Relaxed surfaces of TiRuO4 (Cmmm)

Miller indices refer to the conventional cell with roughly a = 6.4 Å, b = 6.4 Å, c = 3.0 Å. A slab's termination, or an adsorbate's site, needn't be the most stable one. Unless it was free, the lattice is the bulk crystal's, which may come from another functional.

A (100) slab (32 O, 8 Ru and 8 Ti atoms), relaxed in r2SCAN:
48
Lattice="6.1019 0 0 0 6.4268 0 0 0 26.9157" pbc="T T F"
O 0 0 7.32
O 3.051 0 7.32
Ru 1.525 0 8.451
Ru 4.576 0 8.451
O 1.525 2.008 8.48
O 4.576 2.008 8.48
O 1.525 4.419 8.48
O 4.576 4.419 8.48
Ti 0 3.213 8.813
Ti 3.051 3.213 8.813
O 0 0 9.786
O 3.051 0 9.786
O 0 3.213 10.585
O 3.051 3.213 10.585
Ti 0 0 11.729
Ti 3.051 0 11.729
O 1.525 1.247 11.817
O 4.576 1.247 11.817
O 1.525 5.18 11.817
O 4.576 5.18 11.817
Ru 1.525 3.213 11.952
Ru 4.576 3.213 11.952
O 0 3.213 13.172
O 3.051 3.213 13.172
O 0 0 13.743
O 3.051 0 13.743
Ru 1.525 0 14.964
Ru 4.576 0 14.964
O 1.525 1.966 15.099
O 4.576 1.966 15.099
O 1.525 4.461 15.099
O 4.576 4.461 15.099
Ti 0 3.213 15.186
Ti 3.051 3.213 15.186
O 0 0 16.331
O 3.051 0 16.331
O 0 3.213 17.13
O 3.051 3.213 17.13
Ti 0 0 18.103
Ti 3.051 0 18.103
O 1.525 1.205 18.435
O 4.576 1.205 18.435
O 1.525 5.222 18.435
O 4.576 5.222 18.435
Ru 1.525 3.213 18.465
Ru 4.576 3.213 18.465
O 0 3.213 19.596
O 3.051 3.213 19.596

A (310) slab (40 O, 10 Ru and 10 Ti atoms), relaxed in r2SCAN with the first 24 atoms held:
60
Lattice="6.1019 0 0 0 10.1665 0 0 0 25.4799" pbc="T T F"
Ru 1.525 5.098 10.807
Ru 4.576 5.098 10.807
O 1.525 3.233 11.432
O 4.576 3.233 11.432
O 0 8.768 11.649
O 3.051 8.768 11.649
Ti 0 2.051 11.828
Ti 3.051 2.051 11.828
O 0 5.499 12.007
O 3.051 5.499 12.007
O 1.525 0.868 12.224
O 4.576 0.868 12.224
Ru 1.525 9.17 12.848
Ru 4.576 9.17 12.848
O 1.525 7.306 13.473
O 4.576 7.306 13.473
O 0 2.674 13.69
O 3.051 2.674 13.69
Ti 0 6.123 13.869
Ti 3.051 6.123 13.869
O 0 9.572 14.048
O 3.051 9.572 14.048
O 1.525 4.94 14.265
O 4.576 4.94 14.265
O 1.525 5.041 7.177
O 4.576 5.041 7.177
O 0 0.561 7.623
O 3.051 0.561 7.623
Ti 0 4.185 7.803
Ti 3.051 4.185 7.803
O 1.525 2.81 8.019
O 4.576 2.81 8.019
Ru 1.525 1.009 8.663
Ru 4.576 1.009 8.663
O 1.525 9.212 9.312
O 4.576 9.212 9.312
O 0 4.704 9.568
O 3.051 4.704 9.568
O 0 1.398 9.936
O 3.051 1.398 9.936
Ti 0 8.207 9.948
Ti 3.051 8.207 9.948
O 1.525 6.924 10.082
O 4.576 6.924 10.082
Ru 1.525 3.106 14.94
Ru 4.576 3.106 14.94
O 1.525 1.192 15.636
O 4.576 1.192 15.636
O 0 6.784 15.702
O 3.051 6.784 15.702
Ti 0 10.145 15.744
Ti 3.051 10.145 15.744
O 0 3.46 16.027
O 3.051 3.46 16.027
O 1.525 9.09 16.474
O 4.576 9.09 16.474
Ru 1.525 7.175 16.976
Ru 4.576 7.175 16.976
O 0 7.146 18.07
O 3.051 7.146 18.07
